Relaxed structures: Pnma PbCl2(001) on I-42d SiO2(110)

3 cells of PbCl2(001) on 4 of SiO2(110), with [100] along [001]; the film is strained by +1.8% and −3.5% in the plane and +0.8% along its normal. The learned potential PET-MAD placed the film on the substrate, for up to three pairs of terminations. DFT then relaxed up to 6 Å on each side of the interface, with the rest of the substrate held and the rest of the film rigid, and the same atoms of each slab alone.

The interface (48 Cl, 88 O, 24 Pb and 44 Si atoms), relaxed in r2SCAN+rVV10:
204
Lattice="-5.2997 5.0174 0 -9.5004 -10.0349 0 0 0 50.4" pbc="T T F"
O -8.774 -7.956 6.533
O -9.049 -2.938 6.533
O -4.024 -2.938 6.533
O -4.299 2.079 6.533
Si -7.595 -7.558 7.389
Si -7.87 -2.54 7.389
Si -2.845 -2.54 7.389
Si -3.119 2.477 7.389
O -12.03 -6.091 7.668
O -7.005 -6.091 7.668
O -7.28 -1.074 7.668
O -2.255 -1.074 7.668
O -12.066 -3.53 8.355
O -7.041 -3.53 8.355
O -7.316 1.488 8.355
O -2.291 1.488 8.355
Si -12.271 -5.047 8.878
Si -7.246 -5.047 8.878
Si -7.521 -0.03 8.878
Si -2.496 -0.03 8.878
O -13.775 -5.293 9.41
O -8.75 -5.293 9.41
O -9.025 -0.275 9.41
O -4 -0.275 9.41
O -11.261 -5.298 10.105
O -6.236 -5.299 10.105
O -6.51 -0.281 10.105
O -1.485 -0.281 10.105
Si -14.788 -5.018 10.632
Si -9.764 -5.018 10.632
Si -10.038 0 10.632
Si -5.013 0 10.632
O -9.312 -8.507 11.119
O -9.587 -3.489 11.119
O -4.562 -3.489 11.119
O -4.837 1.528 11.119
O -9.45 -6.001 11.871
O -9.725 -0.984 11.871
O -4.7 -0.984 11.871
O -4.975 4.034 11.871
Si -9.638 -7.526 12.362
Si -9.912 -2.509 12.362
Si -4.888 -2.509 12.362
Si -5.162 2.509 12.362
O -11.15 -7.797 12.852
O -11.425 -2.779 12.852
O -6.4 -2.779 12.852
O -6.675 2.238 12.852
O -8.638 -7.797 13.598
O -8.913 -2.779 13.598
O -3.888 -2.779 13.598
O -4.162 2.238 13.598
Si -7.125 -7.526 14.089
Si -7.4 -2.509 14.089
Si -2.375 -2.509 14.089
Si -2.65 2.509 14.089
O -11.963 -6.001 14.58
O -6.938 -6.001 14.58
O -7.213 -0.984 14.58
O -2.187 -0.984 14.58
O -12.1 -3.492 15.325
O -7.075 -3.492 15.325
O -7.35 1.525 15.325
O -2.325 1.525 15.325
Si -12.288 -5.017 15.816
Si -7.263 -5.017 15.816
Si -7.537 0 15.816
Si -2.513 0 15.816
O -13.8 -5.288 16.307
O -8.775 -5.288 16.307
O -9.05 -0.271 16.307
O -4.025 -0.271 16.307
O -11.288 -5.288 17.053
O -6.263 -5.288 17.053
O -6.537 -0.271 17.053
O -1.512 -0.271 17.053
Si -9.775 -5.017 17.544
Si -4.75 -5.017 17.544
Si -5.025 0 17.544
Si 0 0 17.544
O -9.313 -8.51 18.035
O -9.588 -3.492 18.035
O -4.563 -3.492 18.035
O -4.837 1.525 18.035
O -9.45 -6.001 18.78
O -9.725 -0.984 18.78
O -4.7 -0.984 18.78
O -4.975 4.034 18.78
Si -9.638 -7.526 19.271
Si -9.912 -2.509 19.271
Si -4.888 -2.509 19.271
Si -5.162 2.509 19.271
O -11.439 -2.766 19.713
O -6.684 2.24 19.736
O -11.133 -7.854 19.791
O -6.402 -2.691 19.8
O -8.616 -7.783 20.509
O -8.934 -2.807 20.502
O -3.863 -2.764 20.521
O -4.19 2.188 20.491
Si -12.389 -2.524 20.993
Si -7.447 -2.477 21.017
Si -7.631 2.482 21.019
Si -2.687 2.458 20.982
O -12.038 -6.033 21.406
O -6.866 -6.03 21.519
O -7.419 -0.977 21.599
O -2.079 -1.023 21.551
O -11.954 -3.532 22.183
O -7.103 -3.496 22.202
O -7.207 1.506 22.242
O -2.508 1.465 22.231
Si -12.204 -5.052 22.676
Si -7.252 -5.013 22.714
Si -2.49 -0.051 22.771
Si -7.455 0.032 22.864
O -8.731 -5.312 23.229
O -13.734 -5.096 23.213
O -3.885 -0.553 23.368
O -9.624 -7.733 23.6
O -8.915 0.109 23.564
O -11.217 -5.558 23.83
O -6.188 -5.112 23.929
O -6.388 -0.463 23.965
O -1.403 -0.01 23.994
Si -9.479 -9.257 24.078
Si -9.745 -6.179 24.163
Si -4.859 -4.336 24.397
O -5.006 -2.731 24.384
Si -4.963 -1.08 24.465
O -9.447 -6.155 25.695
O -4.565 -0.626 25.945
Cl -8.883 -9.327 26.038
Cl -9.966 0.017 26.338
Pb -2.679 0.44 26.755
Cl -7.375 2.684 26.958
Pb -8.349 -6.102 27.564
Cl -3.973 2.846 27.614
Cl -10.21 -4.002 27.799
Pb -4.924 -2.305 27.892
Cl -7.222 -0.712 28.066
Cl -10.222 -7.391 29.023
Cl -3.764 -0.167 29.21
Cl -6.945 -3.981 29.281
Pb -6.163 1.774 29.325
Pb -12.326 -5.473 29.639
Pb -9.152 -2.253 29.662
Cl -3.617 -3.527 30.243
Cl -12.103 -2.402 30.165
Cl -5.673 4.485 30.191
Cl -9.311 -4.745 31.578
Cl -2.887 2.044 31.62
Cl -6.113 -1.442 31.677
Pb -9.47 -7.74 32.255
Pb -6.303 -4.396 32.255
Pb -3.136 -1.05 32.255
Cl -12.608 -4.762 32.456
Cl -9.442 -1.417 32.456
Cl -6.275 1.928 32.456
Cl -7.263 -6.654 33.818
Cl -4.096 -3.309 33.818
Cl -0.929 0.036 33.818
Pb -10.405 -3.68 34.021
Pb -7.238 -0.335 34.021
Pb -4.072 3.01 34.021
Cl -10.614 -6.649 34.646
Cl -7.447 -3.304 34.646
Cl -4.28 0.041 34.646
Cl -13.264 -4.14 36.194
Cl -10.098 -0.795 36.194
Cl -6.931 2.55 36.194
Pb -7.762 -6.185 36.814
Pb -4.595 -2.84 36.814
Pb -1.428 0.505 36.814
Cl -9.919 -4.143 37.015
Cl -6.752 -0.798 37.015
Cl -3.586 2.547 37.015
Cl -9.963 -7.27 38.382
Cl -6.796 -3.925 38.382
Cl -3.629 -0.58 38.382
Pb -12.123 -5.229 38.584
Pb -8.956 -1.884 38.584
Pb -5.789 1.461 38.584
Cl -11.899 -2.264 39.197
Cl -8.732 1.081 39.197
Cl -5.565 4.426 39.197
Cl -9.298 -4.726 40.763
Cl -6.131 -1.381 40.763
Cl -2.965 1.964 40.763
Pb -9.487 -7.715 41.562
Cl -12.678 -4.7 41.571
Pb -6.32 -4.371 41.562
Cl -9.511 -1.355 41.571
Pb -3.153 -1.026 41.562
Cl -6.344 1.99 41.571
Pb -10.407 -3.682 43.025
Pb -7.24 -0.337 43.025
Pb -4.073 3.008 43.025
Cl -7.305 -6.609 43.103
Cl -4.138 -3.264 43.103
Cl -0.971 0.081 43.103
Cl -10.779 -6.496 43.813
Cl -7.612 -3.151 43.813
Cl -4.445 0.194 43.813

The strained slab of Pnma PbCl2(001) alone (48 Cl and 24 Pb atoms), relaxed in r2SCAN+rVV10:
72
Lattice="-5.2997 5.0174 0 -9.5004 -10.0349 0 0 0 30.24" pbc="T T F"
Cl -13.386 -4.035 6.727
Cl -10.215 -0.691 6.727
Cl -7.05 2.655 6.727
Cl -9.912 -4.149 7.432
Cl -6.746 -0.802 7.433
Cl -3.58 2.54 7.435
Pb -7.71 -6.24 7.511
Pb -4.545 -2.894 7.511
Pb -1.379 0.451 7.51
Cl -9.98 -7.259 8.964
Pb -12.098 -5.26 8.98
Cl -6.812 -3.914 8.966
Pb -8.929 -1.915 8.979
Cl -3.646 -0.566 8.965
Pb -5.765 1.43 8.98
Cl -11.9 -2.265 9.775
Cl -8.737 1.085 9.777
Cl -5.571 4.426 9.775
Cl -9.215 -4.814 11.333
Cl -6.048 -1.467 11.333
Cl -2.879 1.874 11.336
Pb -9.438 -7.777 11.955
Pb -6.272 -4.432 11.955
Pb -3.105 -1.087 11.955
Cl -12.577 -4.798 12.157
Cl -9.411 -1.453 12.157
Cl -6.244 1.892 12.157
Cl -7.232 -6.691 13.518
Cl -4.065 -3.346 13.518
Cl -0.898 -0.001 13.518
Pb -10.374 -3.716 13.721
Pb -7.207 -0.371 13.721
Pb -4.041 2.974 13.721
Cl -10.583 -6.685 14.346
Cl -7.416 -3.34 14.346
Cl -4.249 0.005 14.346
Cl -13.233 -4.176 15.895
Cl -10.066 -0.831 15.895
Cl -6.9 2.514 15.895
Pb -7.731 -6.221 16.514
Pb -4.564 -2.876 16.514
Pb -1.397 0.469 16.514
Cl -9.888 -4.18 16.715
Cl -6.721 -0.835 16.715
Cl -3.555 2.51 16.715
Cl -9.932 -7.306 18.082
Cl -6.765 -3.961 18.082
Cl -3.598 -0.616 18.082
Pb -12.092 -5.265 18.284
Pb -8.925 -1.92 18.284
Pb -5.758 1.425 18.284
Cl -11.868 -2.3 18.897
Cl -8.701 1.045 18.897
Cl -5.534 4.39 18.897
Cl -9.267 -4.762 20.463
Cl -6.1 -1.417 20.463
Cl -2.934 1.928 20.463
Pb -9.456 -7.752 21.262
Cl -12.647 -4.736 21.272
Pb -6.289 -4.407 21.262
Cl -9.48 -1.391 21.272
Pb -3.122 -1.062 21.262
Cl -6.313 1.954 21.272
Pb -10.376 -3.718 22.726
Pb -7.209 -0.373 22.726
Pb -4.042 2.972 22.726
Cl -7.274 -6.645 22.804
Cl -4.107 -3.3 22.804
Cl -0.94 0.045 22.804
Cl -10.748 -6.532 23.513
Cl -7.581 -3.187 23.513
Cl -4.414 0.158 23.513
